Relaxed point defects in ZnTe (F-43m)

Each is one defect in a periodic cell, named by the atoms that it adds and removes. Nearby atoms may have rearranged, and its site needn't be the most stable one. Unless it was free, the lattice is the bulk crystal's, which may come from another functional.

One Zn vacancy (Te32Zn31), relaxed in r2SCAN:
63
Lattice="0 12.2279 0 -12.2279 0 0 -12.2279 12.2279 12.2279" pbc="T T T"
Zn -6.114 0 0
Zn -6.114 6.114 0
Zn 0 6.114 0
Zn -9.224 3.004 0.054
Zn -3.004 9.224 0.054
Te -10.788 1.439 1.439
Te -1.439 10.788 1.439
Te -4.57 1.525 1.525
Te -7.648 4.58 1.526
Te -1.525 4.57 1.525
Te -4.58 7.648 1.526
Te -10.703 7.657 1.525
Te -7.657 10.703 1.525
Zn -12.174 3.004 3.004
Zn -6.111 3.047 3.047
Zn -9.181 6.117 3.047
Zn -3.047 6.111 3.047
Zn -12.282 9.224 3.004
Zn -6.117 9.181 3.047
Zn -3.004 12.174 3.004
Zn -9.224 12.282 3.004
Te -10.702 4.58 4.58
Te -4.584 4.584 4.584
Te -13.754 7.648 4.58
Te -7.644 7.644 4.584
Te -10.703 10.703 4.57
Te -4.58 10.702 4.58
Te -13.753 13.753 4.57
Te -7.648 13.754 4.58
Zn -12.228 6.114 6.114
Zn -6.114 6.114 6.114
Zn -15.275 9.181 6.117
Zn -9.181 9.181 6.111
Zn -12.228 12.228 6.114
Zn -6.114 12.228 6.114
Zn -15.275 15.275 6.111
Zn -9.181 15.275 6.117
Te -16.812 7.644 7.644
Te -10.702 7.648 7.648
Te -7.648 10.702 7.648
Te -16.807 13.754 7.648
Te -13.754 16.807 7.648
Te -7.644 16.812 7.644
Te -13.753 10.703 7.657
Te -10.703 13.753 7.657
Zn -18.339 9.181 9.181
Zn -12.174 9.224 9.224
Zn -9.224 12.174 9.224
Zn -15.232 12.282 9.224
Zn -12.282 15.232 9.224
Zn -18.345 15.275 9.181
Zn -15.275 18.345 9.181
Zn -9.181 18.339 9.181
Te -16.798 10.703 10.703
Te -19.885 13.753 10.703
Te -16.807 16.807 10.702
Te -10.703 16.798 10.703
Te -19.876 19.876 10.702
Te -13.753 19.885 10.703
Te -10.788 10.788 10.788
Te -13.667 13.667 10.788
Zn -15.232 15.232 12.174
Zn -21.452 21.452 12.174
